Relaxed structures: Fd-3m YPt2(111) on P6/mmm CoSn(0001)

1 cell of YPt2(111) on 1 of CoSn(0001), with [1-10] along [11-20]; the film is strained by −3.1% and −3.1% in the plane and +2.4% along its normal. The learned potential PET-MAD placed the film on the substrate, for up to three pairs of terminations. DFT then relaxed up to 6 Å on each side of the interface, with the rest of the substrate held and the rest of the film rigid, and the same atoms of each slab alone.

The interface (9 Co, 12 Pt, 9 Sn and 6 Y atoms), relaxed in r2SCAN+rVV10:
36
Lattice="5.2309 0 0 -2.6155 4.5301 0 0 0 38.4" pbc="T T F"
Sn 2.616 1.513 7.027
Sn 0 3.023 7.027
Sn 5.229 0 9.127
Co 2.614 0.002 9.164
Co -1.309 2.268 9.165
Co 1.306 2.264 9.164
Sn 2.617 1.511 11.245
Sn 0 3.023 11.246
Sn 0.004 0.004 13.345
Co 2.621 0 13.333
Co -1.307 2.268 13.334
Co 1.308 2.271 13.333
Sn 2.614 1.511 15.411
Sn -0.007 3.019 15.416
Co 2.583 0.008 17.462
Co 1.296 2.238 17.458
Co -1.31 2.271 17.526
Sn 2.538 4.488 17.453
Pt 2.696 1.535 19.607
Pt 0.076 1.589 19.677
Pt -1.229 3.799 19.692
Y 1.396 3.821 20.955
Pt 1.409 0.827 21.887
Y -1.202 2.312 22.428
Pt 0.082 0.127 24.125
Pt 1.536 2.31 24.13
Pt 0.089 4.487 24.078
Y -1.198 2.321 25.759
Pt 1.417 3.832 26.362
Y 1.417 0.81 26.899
Pt 4.018 0.81 28.608
Pt 0.102 3.066 28.598
Pt 2.721 3.077 28.611
Y 1.413 0.808 30.138
Pt -1.204 2.317 30.926
Y 1.418 3.831 31.408

The strained slab of Fd-3m YPt2(111) alone (12 Pt and 6 Y atoms), relaxed in r2SCAN+rVV10:
18
Lattice="5.2309 0 0 -2.6155 4.5301 0 0 0 25.6" pbc="T T F"
Pt 0.094 1.556 6.901
Pt 2.738 1.555 6.951
Pt -1.201 3.797 6.956
Y 1.407 3.817 8.175
Pt 1.376 0.825 9.109
Y -1.203 2.298 9.671
Pt 0.086 4.473 11.286
Pt 0.087 0.104 11.366
Pt 1.524 2.284 11.381
Y -1.206 2.316 12.984
Pt 1.409 3.826 13.588
Y 1.408 0.805 14.125
Pt 4.01 0.804 15.833
Pt 0.093 3.061 15.823
Pt 2.712 3.071 15.836
Y 1.404 0.802 17.364
Pt -1.212 2.312 18.152
Y 1.41 3.825 18.634

The interface (9 Co, 12 Pt, 9 Sn and 6 Y atoms), relaxed in r2SCAN+rVV10:
36
Lattice="5.2309 0 0 -2.6155 4.5301 0 0 0 38.4" pbc="T T F"
Sn 2.616 1.513 7.154
Sn 0 3.023 7.154
Co 2.614 0.002 9.291
Sn 5.229 0 9.254
Co -1.309 2.268 9.292
Co 1.306 2.264 9.291
Sn 2.617 1.511 11.371
Sn 0 3.023 11.373
Sn 0 0.001 13.474
Co 2.616 0.02 13.457
Co 1.323 2.256 13.457
Co 3.907 2.256 13.457
Sn -0.002 3.021 15.49
Sn 2.612 1.512 15.6
Co -1.243 2.308 17.615
Co 1.234 2.308 17.615
Co -0.005 4.452 17.616
Sn 5.226 0.002 17.684
Y 2.619 1.506 19.742
Pt -0.003 3.016 19.88
Y -2.607 4.523 20.95
Pt 1.287 2.247 22.371
Pt -1.304 2.289 22.397
Pt 0.026 4.512 22.39
Y 2.602 4.529 24.132
Pt 2.601 1.507 24.625
Y -0.007 3.014 25.221
Pt 1.302 0.751 26.875
Pt 3.916 0.75 26.873
Pt 2.609 3.015 26.873
Y -0.007 3.014 28.585
Pt 2.606 4.524 29.071
Y 2.61 1.506 30.057
Pt -0.006 1.527 31.259
Pt -1.296 3.765 31.258
Pt 1.289 3.763 31.263

The strained slab of Fd-3m YPt2(111) alone (12 Pt and 6 Y atoms), relaxed in r2SCAN+rVV10:
18
Lattice="5.2309 0 0 -2.6155 4.5301 0 0 0 25.6" pbc="T T F"
Y 2.599 1.54 6.92
Pt -0.056 2.976 7.453
Y 0.003 0.054 8.237
Pt 2.568 0.108 9.649
Pt 1.352 2.416 9.772
Pt -1.257 2.312 9.864
Y -0.015 0.025 11.481
Pt 2.579 1.477 12.024
Y -0.018 3.014 12.611
Pt 1.291 0.75 14.266
Pt 3.905 0.749 14.264
Pt 2.597 3.014 14.264
Y -0.018 3.013 15.975
Pt 2.595 4.523 16.462
Y 2.599 1.505 17.447
Pt -0.017 1.526 18.649
Pt -1.307 3.764 18.649
Pt 1.277 3.763 18.654

The interface (9 Co, 12 Pt, 9 Sn and 6 Y atoms), relaxed in r2SCAN+rVV10:
36
Lattice="5.2309 0 0 -2.6155 4.5301 0 0 0 40.32" pbc="T T F"
Sn 0.001 3.019 7.3
Sn 0.001 0 9.073
Co 2.615 0.074 9.288
Co 1.374 2.226 9.288
Co 3.856 2.228 9.288
Sn 0.001 3.021 11.299
Sn 2.616 1.511 11.392
Sn 0 0 13.43
Co 2.615 0 13.43
Co -1.308 2.265 13.43
Co 1.308 2.265 13.43
Sn 2.615 1.51 15.523
Sn 0.002 3.019 15.508
Co -1.278 2.281 17.595
Co 1.277 2.282 17.6
Co 0.001 4.496 17.594
Sn -2.615 4.529 17.731
Sn 2.615 1.509 19.572
Y -0.002 3.021 20.067
Pt 3.901 0.691 21.86
Pt 1.273 0.802 21.872
Pt 2.682 3.023 21.877
Y -0.002 3.02 23.453
Pt 5.226 0.005 24.096
Y 2.616 1.51 24.672
Pt 0.003 1.51 26.334
Pt -1.305 3.775 26.334
Pt 1.311 3.776 26.336
Y 2.618 1.507 27.963
Pt 0.001 3.019 28.557
Y -2.614 4.528 29.156
Pt 2.613 0.008 30.764
Pt 1.309 2.26 30.768
Pt 3.911 2.263 30.758
Y 2.615 4.525 32.53
Pt 2.62 1.518 33.045

The strained slab of Fd-3m YPt2(111) alone (12 Pt and 6 Y atoms), relaxed in r2SCAN+rVV10:
18
Lattice="5.2309 0 0 -2.6155 4.5301 0 0 0 25.92" pbc="T T F"
Y -0.024 3.037 6.629
Pt 3.776 0.585 8.114
Pt 1.19 0.975 8.091
Pt 2.819 3.017 8.107
Y -0.013 3.027 9.823
Pt -0.004 0.012 10.328
Y 2.614 1.517 10.94
Pt -0.002 1.519 12.593
Pt -1.31 3.784 12.593
Pt 1.307 3.784 12.595
Y 2.613 1.515 14.222
Pt -0.003 3.028 14.816
Y -0.003 0.007 15.415
Pt 2.609 0.016 17.023
Pt 1.304 2.268 17.027
Pt 3.906 2.271 17.017
Y 5.226 0.004 18.789
Pt 2.616 1.527 19.304
